Relaxed structures from a DFT study of Fe on Ga's site at the As core of the 30° Shockley partial in GaAs (F-43m)

They can include metastable forms and reference structures, such as a clean host or a free molecule. Learned potentials proposed many of the starting structures, and made any amorphous part.

The defect in the dipole's cell (As288FeGa287, net moment 5 μB), relaxed in r2SCAN:
576
Lattice="21.4436 -19.6645 0.9696 20.3312 19.6645 -0.8532 0 0 16.0337" pbc="T T T"
As 12.494 9.408 -0.36
Ga 28.72 10.234 -0.285
As 17.195 6.132 -0.184
As 24.152 6.122 -0.152
Ga 19.516 6.941 -0.151
Ga 26.459 6.936 -0.205
As 19.488 9.394 -0.163
As 26.425 9.388 -0.208
Ga 14.83 10.216 -0.233
Ga 21.805 10.206 -0.157
As 14.856 12.677 -0.206
As 21.914 2.851 -0.072
Ga 17.261 3.682 -0.118
Ga 24.219 3.67 -0.098
As 21.804 12.661 -0.121
Ga 17.187 13.488 -0.132
Ga 24.113 13.476 -0.148
As 24.139 15.931 -0.074
Ga 22.026 0.399 0.045
As 17.252 15.944 -0.046
Ga 19.583 16.778 -0.019
As 12.97 -0.455 0.14
Ga 15.217 0.413 0.052
Ga 26.861 -2.858 0.236
Ga 12.986 -2.917 0.285
As 29.295 -6.936 0.401
As 31.643 -3.585 0.395
Fe 10.717 -6.324 0.457
Ga 31.623 -6.066 0.495
As 10.771 -3.94 0.48
As 8.404 -6.993 0.613
Ga 6.102 -2.903 0.722
Ga 34 -2.806 0.861
As 6.141 -0.428 0.861
Ga 3.903 0.443 0.967
As 41.225 -0.423 1.1
Ga 38.935 0.412 1.16
As 4.22 2.885 1.204
As 34.163 -0.364 1.279
Ga 6.582 3.685 1.267
As 6.637 6.143 1.369
Ga 34.488 3.749 1.505
As 34.526 6.192 1.534
Ga 8.982 6.93 1.557
Ga 11.328 10.255 1.617
As 11.426 2.807 1.683
As 32.19 2.996 1.674
As 13.689 6.13 1.721
Ga 29.909 7 1.672
As 29.891 9.44 1.694
As 9.586 -0.632 1.763
Ga 13.742 3.674 1.797
Ga 27.68 3.679 1.85
As 27.623 6.135 1.791
Ga 16.017 6.946 1.805
As 16 9.402 1.785
As 22.96 9.387 1.844
Ga 18.326 10.213 1.839
Ga 25.269 10.199 1.806
As 25.251 12.65 1.841
As 18.433 2.857 1.91
As 25.383 2.855 1.91
Ga 20.746 3.67 1.92
As 20.679 6.122 1.862
Ga 22.992 6.934 1.853
As 18.339 12.669 1.875
Ga 20.659 13.487 1.894
As 23.219 -0.42 2.047
As 30.043 -0.408 1.955
Ga 25.52 0.403 2.009
As 20.71 15.943 1.978
Ga 23.026 16.774 1.959
As 16.278 -0.415 2.113
Ga 11.766 0.393 2.075
Ga 18.576 0.408 2.069
As 18.73 -16.788 2.208
Ga 21.042 -15.957 2.175
As 21.043 -3.685 2.189
Ga 16.409 -2.868 2.215
Ga 23.356 -2.871 2.191
As 21.106 -13.502 2.251
Ga 16.498 -12.668 2.311
Ga 23.426 -12.684 2.261
As 16.501 -10.218 2.333
As 23.45 -10.228 2.288
Ga 18.81 -9.405 2.29
Ga 25.774 -9.414 2.332
As 18.789 -6.953 2.272
As 25.768 -6.957 2.306
Ga 14.147 -6.158 2.347
Ga 21.101 -6.138 2.256
As 14.115 -3.704 2.305
As 28.052 -3.678 2.284
Ga 30.373 -2.82 2.321
Ga 28.093 -6.134 2.377
Ga 9.561 -3.024 2.404
Ga 32.17 0.656 2.376
As 30.449 -10.258 2.483
Ga 11.873 -9.424 2.463
As 11.838 -6.974 2.478
As 32.793 -6.933 2.535
Ga 7.22 -6.207 2.619
As 7.252 -3.761 2.67
Ga 7.496 0.41 2.747
Ga 35.135 -6.149 2.757
As 35.191 -3.691 2.843
Ga 37.547 -2.889 2.937
As 2.834 -0.425 2.976
Ga 0.549 0.421 3.036
As 37.79 -0.435 3.147
Ga 35.508 0.368 3.243
As 7.797 2.825 3.26
As 35.616 2.857 3.459
Ga 10.17 3.587 3.609
As 10.164 6.072 3.594
Ga 33.377 6.993 3.557
As 12.494 9.406 3.649
Ga 31.084 3.848 3.689
As 31.049 6.263 3.679
Ga 12.493 6.932 3.699
Ga 28.736 10.225 3.719
As 14.927 2.854 3.845
As 28.841 2.861 3.842
As 17.19 6.125 3.826
Ga 26.465 6.947 3.8
As 19.489 9.393 3.845
As 26.432 9.398 3.799
Ga 14.827 10.221 3.777
As 14.847 12.684 3.806
As 21.917 2.853 3.934
Ga 17.253 3.671 3.894
Ga 24.22 3.67 3.909
As 24.159 6.124 3.855
Ga 19.512 6.938 3.859
Ga 21.807 10.209 3.852
As 21.813 12.666 3.887
Ga 17.179 13.489 3.882
Ga 24.125 13.487 3.863
As 24.182 15.946 3.931
Ga 22.061 0.402 4.042
Ga 28.913 0.38 3.979
As 17.234 15.945 3.975
Ga 19.562 16.775 3.996
As 19.767 -0.418 4.063
As 26.628 -0.422 4.057
Ga 15.057 0.41 4.087
As 22.184 -16.782 4.173
Ga 17.578 -15.963 4.23
Ga 24.513 -15.952 4.185
As 17.577 -3.69 4.216
As 24.531 -3.692 4.219
Ga 19.879 -2.869 4.184
As 12.732 -0.437 4.198
As 17.639 -13.504 4.297
As 24.584 -13.497 4.268
Ga 19.949 -12.683 4.263
Ga 26.916 -12.685 4.332
As 19.965 -10.226 4.291
Ga 15.348 -9.411 4.349
Ga 22.281 -9.411 4.289
As 15.325 -6.963 4.336
As 22.265 -6.956 4.269
Ga 17.629 -6.141 4.276
Ga 24.586 -6.145 4.294
Ga 12.94 -2.886 4.299
Ga 26.849 -2.866 4.253
As 13.047 -10.235 4.434
As 26.951 -10.224 4.35
As 29.299 -6.933 4.408
As 31.66 -3.583 4.399
Ga 29.285 -9.406 4.46
Ga 10.673 -6.146 4.492
Ga 31.629 -6.065 4.5
As 10.638 -3.666 4.501
As 8.382 -6.992 4.605
Ga 6.171 -2.904 4.722
As 6.417 -0.439 4.818
Ga 34.041 -2.844 4.854
Ga 4.091 0.416 4.939
Ga 32.256 0.651 4.86
As 41.153 -0.424 5.129
Ga 38.865 0.415 5.203
As 4.249 2.873 5.202
As 34.38 -0.43 5.274
Ga 6.597 3.676 5.26
As 6.647 6.138 5.365
Ga 34.51 3.755 5.483
As 34.533 6.196 5.541
As 32.228 2.976 5.638
Ga 8.987 6.931 5.558
Ga 11.328 10.257 5.625
As 11.385 2.786 5.714
As 13.677 6.114 5.734
Ga 29.902 7.005 5.71
As 29.888 9.442 5.715
Ga 13.723 3.651 5.815
Ga 27.671 3.683 5.828
As 27.617 6.138 5.799
Ga 16.01 6.936 5.814
As 15.997 9.395 5.791
Ga 18.325 10.208 5.846
Ga 25.269 10.196 5.815
As 30.243 -0.35 5.948
As 18.439 2.857 5.916
As 25.375 2.855 5.919
Ga 20.75 3.67 5.927
As 20.682 6.122 5.869
Ga 22.994 6.934 5.858
As 22.96 9.386 5.851
As 25.256 12.646 5.852
As 18.342 12.664 5.88
Ga 20.661 13.486 5.899
Ga 18.594 0.408 6.04
Ga 25.483 0.401 6.047
As 20.718 15.943 5.975
Ga 23.034 16.781 5.953
As 16.303 -0.421 6.06
As 23.193 -0.423 6.075
As 18.716 -16.786 6.221
Ga 21.032 -15.955 6.187
As 21.04 -3.687 6.204
Ga 16.41 -2.873 6.209
Ga 23.351 -2.873 6.203
As 21.101 -13.5 6.26
Ga 16.503 -12.666 6.317
Ga 23.421 -12.676 6.271
As 16.503 -10.216 6.346
As 23.45 -10.221 6.297
Ga 18.811 -9.404 6.3
Ga 25.777 -9.407 6.342
As 18.786 -6.952 6.285
As 25.776 -6.948 6.313
Ga 14.16 -6.162 6.343
Ga 21.098 -6.139 6.267
As 14.119 -3.71 6.284
As 28.076 -3.659 6.288
Ga 30.402 -2.783 6.319
Ga 11.625 0.384 6.272
Ga 11.876 -9.445 6.441
As 11.865 -7.005 6.441
Ga 28.105 -6.12 6.384
As 30.451 -10.258 6.49
As 32.79 -6.932 6.546
Ga 7.227 -6.215 6.636
Ga 9.523 -3.01 6.626
As 7.225 -3.775 6.717
Ga 35.13 -6.146 6.777
As 35.176 -3.687 6.879
As 2.872 -0.417 6.915
Ga 7.351 0.434 6.948
Ga 37.527 -2.877 6.959
Ga 0.582 0.421 6.992
As 37.706 -0.417 7.202
As 9.516 -0.616 7.256
Ga 35.411 0.446 7.334
As 7.758 2.854 7.288
As 35.599 2.904 7.48
Ga 10.148 3.605 7.631
As 10.155 6.084 7.605
Ga 33.372 6.993 7.567
Ga 31.085 3.729 7.675
As 31.069 6.181 7.678
Ga 12.489 6.935 7.708
As 12.494 9.409 7.656
Ga 28.723 10.223 7.732
As 28.813 2.885 7.84
As 17.196 6.133 7.833
Ga 26.458 6.935 7.812
As 26.426 9.387 7.809
Ga 14.83 10.217 7.784
As 14.855 12.677 7.812
Ga 29 0.44 7.912
As 14.948 2.853 7.851
As 21.913 2.851 7.945
Ga 17.261 3.682 7.898
Ga 24.218 3.669 7.919
As 24.151 6.121 7.865
Ga 19.517 6.941 7.866
As 19.489 9.395 7.854
Ga 21.806 10.207 7.86
As 21.806 12.661 7.896
Ga 17.187 13.489 7.886
Ga 24.116 13.477 7.869
As 24.139 15.931 7.943
As 26.7 -0.41 8.033
As 17.252 15.944 7.971
Ga 19.584 16.778 7.999
As 19.724 -0.416 8.081
Ga 15.215 0.414 8.069
Ga 22.026 0.399 8.062
As 22.193 -16.783 8.172
Ga 17.578 -15.958 8.247
Ga 24.521 -15.955 8.182
As 17.561 -3.685 8.227
As 24.541 -3.685 8.225
Ga 19.866 -2.867 8.194
As 12.97 -0.457 8.158
As 17.638 -13.5 8.309
As 24.588 -13.5 8.268
Ga 19.949 -12.681 8.274
Ga 26.922 -12.695 8.333
As 19.969 -10.225 8.299
Ga 22.285 -9.409 8.298
As 15.313 -6.96 8.348
As 22.272 -6.954 8.277
Ga 17.62 -6.139 8.288
Ga 24.592 -6.139 8.301
Ga 12.988 -2.918 8.304
Ga 26.861 -2.858 8.253
As 13.029 -10.222 8.445
As 26.952 -10.231 8.357
Ga 15.337 -9.412 8.359
As 29.294 -6.936 8.418
As 31.643 -3.584 8.411
Ga 29.284 -9.41 8.467
Ga 10.727 -6.306 8.487
Ga 31.623 -6.066 8.512
As 10.758 -3.897 8.494
As 8.391 -7.008 8.615
Ga 6.101 -2.901 8.739
Ga 34 -2.806 8.878
As 6.141 -0.427 8.877
Ga 3.903 0.443 8.984
As 41.225 -0.423 9.117
Ga 38.935 0.412 9.177
As 4.22 2.885 9.221
As 34.163 -0.364 9.296
Ga 6.581 3.687 9.284
As 6.637 6.145 9.386
Ga 34.489 3.749 9.523
As 34.526 6.191 9.553
Ga 8.982 6.931 9.573
Ga 11.328 10.256 9.634
As 11.428 2.81 9.699
As 32.19 2.996 9.692
As 13.689 6.132 9.738
Ga 29.909 6.996 9.689
As 29.891 9.435 9.712
As 9.584 -0.623 9.782
Ga 13.743 3.676 9.814
As 27.622 6.134 9.808
Ga 16.018 6.947 9.822
As 16.001 9.403 9.802
Ga 25.272 10.2 9.823
As 18.433 2.857 9.927
As 25.382 2.855 9.927
Ga 20.746 3.671 9.937
Ga 27.68 3.678 9.867
As 20.68 6.123 9.879
Ga 22.993 6.935 9.87
As 22.962 9.388 9.86
Ga 18.327 10.214 9.855
As 18.34 12.67 9.892
As 25.264 12.652 9.854
Ga 20.66 13.487 9.911
As 30.043 -0.408 9.971
Ga 25.52 0.402 10.025
As 20.711 15.943 9.995
Ga 23.028 16.774 9.977
As 16.278 -0.415 10.13
As 23.219 -0.42 10.064
Ga 11.766 0.396 10.092
Ga 18.576 0.408 10.085
As 18.73 -16.788 10.225
Ga 21.041 -15.957 10.192
As 21.044 -3.685 10.206
Ga 16.41 -2.868 10.232
Ga 23.356 -2.871 10.208
As 21.106 -13.502 10.267
Ga 16.498 -12.669 10.328
Ga 23.426 -12.684 10.278
As 16.503 -10.219 10.35
As 23.449 -10.228 10.305
Ga 18.811 -9.405 10.306
Ga 25.774 -9.414 10.349
As 18.791 -6.953 10.287
As 25.767 -6.957 10.322
Ga 21.103 -6.138 10.272
As 14.117 -3.704 10.322
As 28.052 -3.678 10.301
Ga 30.373 -2.82 10.337
Ga 14.158 -6.158 10.364
Ga 28.093 -6.134 10.394
Ga 9.558 -3.012 10.427
Ga 32.17 0.656 10.394
As 30.449 -10.257 10.5
Ga 11.877 -9.442 10.482
As 11.864 -7.001 10.507
As 32.793 -6.933 10.552
Ga 7.236 -6.203 10.637
As 7.253 -3.758 10.688
Ga 35.135 -6.148 10.774
Ga 7.496 0.413 10.764
As 35.191 -3.691 10.86
Ga 37.547 -2.889 10.954
As 2.834 -0.425 10.994
Ga 0.55 0.421 11.054
As 37.79 -0.435 11.164
Ga 35.507 0.368 11.261
As 7.796 2.827 11.277
As 35.616 2.857 11.477
Ga 10.17 3.587 11.625
As 10.164 6.073 11.611
Ga 33.378 6.992 11.579
Ga 31.084 3.848 11.707
As 31.05 6.263 11.698
Ga 12.493 6.932 11.716
As 12.494 9.407 11.666
Ga 28.738 10.225 11.738
As 17.19 6.126 11.843
Ga 26.465 6.948 11.817
As 26.433 9.399 11.816
Ga 14.827 10.221 11.794
As 14.847 12.684 11.823
As 14.927 2.854 11.861
As 28.841 2.862 11.859
Ga 17.254 3.672 11.911
Ga 24.22 3.67 11.925
As 24.16 6.124 11.871
Ga 19.513 6.939 11.875
As 19.49 9.394 11.861
Ga 21.808 10.21 11.868
As 21.817 12.666 11.903
Ga 17.179 13.489 11.899
Ga 24.131 13.487 11.875
As 24.184 15.946 11.949
Ga 28.913 0.381 11.996
As 21.918 2.853 11.95
As 17.235 15.945 11.991
Ga 19.563 16.775 12.013
As 19.767 -0.417 12.08
As 26.628 -0.422 12.074
Ga 15.057 0.41 12.103
Ga 22.062 0.403 12.059
As 22.184 -16.782 12.19
Ga 17.578 -15.963 12.247
Ga 24.513 -15.952 12.202
As 17.579 -3.689 12.233
As 24.531 -3.692 12.236
Ga 19.88 -2.869 12.201
As 12.733 -0.436 12.213
As 17.639 -13.504 12.315
As 24.584 -13.497 12.285
Ga 19.949 -12.683 12.28
Ga 26.916 -12.685 12.349
As 19.965 -10.226 12.308
Ga 22.281 -9.411 12.306
As 15.335 -6.964 12.349
As 22.266 -6.956 12.287
Ga 17.636 -6.141 12.293
Ga 24.586 -6.145 12.311
Ga 12.941 -2.886 12.316
Ga 26.849 -2.866 12.27
As 26.951 -10.223 12.368
Ga 15.35 -9.412 12.366
As 29.298 -6.933 12.425
As 31.66 -3.583 12.416
As 13.05 -10.237 12.455
Ga 29.285 -9.406 12.477
Ga 10.681 -6.149 12.502
Ga 31.629 -6.065 12.517
As 10.641 -3.668 12.518
As 8.388 -6.992 12.627
Ga 6.174 -2.905 12.742
As 6.417 -0.44 12.835
Ga 34.041 -2.844 12.871
Ga 32.256 0.651 12.877
Ga 4.091 0.416 12.956
As 41.153 -0.424 13.146
Ga 38.866 0.416 13.22
As 4.249 2.873 13.219
As 34.38 -0.43 13.291
Ga 6.598 3.676 13.278
As 6.647 6.137 13.383
Ga 34.51 3.755 13.502
As 34.534 6.196 13.562
Ga 8.987 6.931 13.575
Ga 11.328 10.257 13.642
As 11.385 2.785 13.73
As 32.228 2.976 13.655
Ga 29.904 7.011 13.728
As 29.891 9.449 13.734
Ga 13.723 3.65 13.831
Ga 27.671 3.684 13.845
As 13.677 6.114 13.751
As 27.618 6.14 13.816
Ga 16.009 6.936 13.83
As 15.997 9.395 13.807
Ga 25.269 10.195 13.831
As 18.439 2.857 13.932
As 25.376 2.856 13.936
Ga 20.75 3.67 13.944
As 20.682 6.123 13.885
Ga 22.994 6.934 13.875
As 22.96 9.386 13.868
Ga 18.325 10.208 13.862
As 25.255 12.645 13.868
As 18.342 12.664 13.896
Ga 20.662 13.486 13.914
As 30.243 -0.35 13.965
As 20.718 15.942 13.992
Ga 23.034 16.78 13.97
As 16.303 -0.421 14.076
As 23.193 -0.423 14.092
Ga 18.595 0.408 14.057
Ga 25.483 0.402 14.064
As 18.716 -16.786 14.238
Ga 21.032 -15.955 14.204
As 21.04 -3.687 14.221
Ga 16.412 -2.873 14.226
Ga 23.352 -2.873 14.22
As 21.101 -13.5 14.278
Ga 16.504 -12.665 14.335
Ga 23.421 -12.676 14.288
As 23.45 -10.221 14.314
Ga 18.811 -9.404 14.318
As 18.788 -6.952 14.304
As 25.776 -6.948 14.331
Ga 21.099 -6.139 14.286
As 14.12 -3.71 14.3
As 28.076 -3.659 14.305
Ga 30.402 -2.783 14.336
Ga 11.626 0.383 14.287
As 16.503 -10.216 14.364
Ga 25.777 -9.407 14.36
Ga 14.164 -6.165 14.35
Ga 28.105 -6.12 14.401
As 30.451 -10.258 14.507
Ga 11.878 -9.426 14.458
As 11.864 -6.98 14.469
As 32.79 -6.932 14.563
Ga 9.533 -3.022 14.649
Ga 7.229 -6.22 14.661
As 7.23 -3.778 14.737
Ga 35.13 -6.146 14.794
As 35.176 -3.687 14.896
As 2.872 -0.417 14.932
Ga 37.527 -2.877 14.975
Ga 0.582 0.421 15.009
Ga 7.353 0.429 14.965
As 37.706 -0.417 15.219
As 9.52 -0.624 15.273
As 7.76 2.85 15.305
Ga 35.411 0.445 15.351
As 35.6 2.903 15.497
Ga 10.149 3.604 15.648
As 10.155 6.083 15.622
Ga 33.37 7 15.584
Ga 31.086 3.731 15.692
As 31.07 6.184 15.695
Ga 12.489 6.935 15.725
Ga 29 0.441 15.929
As 14.948 2.852 15.868
As 28.814 2.886 15.856
As 26.7 -0.41 16.05
As 19.724 -0.416 16.098
As 22.193 -16.783 16.189
Ga 24.522 -15.955 16.199
As 17.561 -3.685 16.244
As 24.542 -3.684 16.242
Ga 19.866 -2.867 16.211
Ga 17.579 -15.958 16.264
As 17.638 -13.5 16.326
As 24.588 -13.5 16.285
Ga 19.949 -12.681 16.291
As 19.969 -10.225 16.317
Ga 22.284 -9.408 16.316
As 22.272 -6.954 16.295
Ga 17.617 -6.139 16.305
Ga 24.592 -6.139 16.318
Ga 26.922 -12.695 16.351
As 26.952 -10.231 16.374
Ga 15.336 -9.408 16.376
As 15.309 -6.957 16.365
As 13.026 -10.214 16.463
Ga 29.284 -9.41 16.484
